Relaxed crystal structures

Cs2AgScBr6 (Fm-3m), relaxed in r2SCAN+rVV10:
{"group": "Fm-3m", "cell": {"a": 10.91}, "sites": [["Cs", "8c", 0.25, 0.25, 0.25], ["Sc", "4a", 0, 0, 0], ["Ag", "4b", 0.5, 0.5, 0.5], ["Br", "24e", 0.2422, 0, 0]]}

Cs2YGaBr6 (Fm-3m), relaxed in r2SCAN+rVV10:
{"group": "Fm-3m", "cell": {"a": 11.443}, "sites": [["Cs", "8c", 0.25, 0.25, 0.25], ["Y", "4a", 0, 0, 0], ["Ga", "4b", 0.5, 0.5, 0.5], ["Br", "24e", 0.242, 0, 0]]}

Cs2YGaBr6 (R-3), relaxed in r2SCAN+rVV10:
{"group": "R-3", "cell": {"a": 8.209, "c": 19.09}, "sites": [["Cs", "6c", 0, 0, 0.2525], ["Y", "3a", 0, 0, 0], ["Ga", "3b", 0, 0, 0.5], ["Br", "18f", 0.0181, 0.4554, 0.7497]]}

Cs2AuScBr6 (I4/mmm), relaxed in r2SCAN+rVV10:
{"group": "I4/mmm", "cell": {"a": 8, "c": 10.422}, "sites": [["Cs", "4d", 0, 0.5, 0.25], ["Sc", "2a", 0, 0, 0], ["Au", "2b", 0, 0, 0.5], ["Br", "8h", 0.2317, 0.2317, 0], ["Br", "4e", 0, 0, 0.2577]]}

Cs2CuScBr6 (Fm-3m), relaxed in r2SCAN:
{"group": "Fm-3m", "cell": {"a": 10.743}, "sites": [["Cs", "8c", 0.25, 0.25, 0.25], ["Sc", "4a", 0, 0, 0], ["Cu", "4b", 0.5, 0.5, 0.5], ["Br", "24e", 0.2485, 0, 0]]}

Cs2LaGaBr6 (R-3), relaxed in r2SCAN:
{"group": "R-3", "cell": {"a": 8.484, "c": 19.615}, "sites": [["Cs", "6c", 0, 0, 0.2523], ["La", "3a", 0, 0, 0], ["Ga", "3b", 0, 0, 0.5], ["Br", "18f", 0.2265, 0.3207, 0.0845]]}
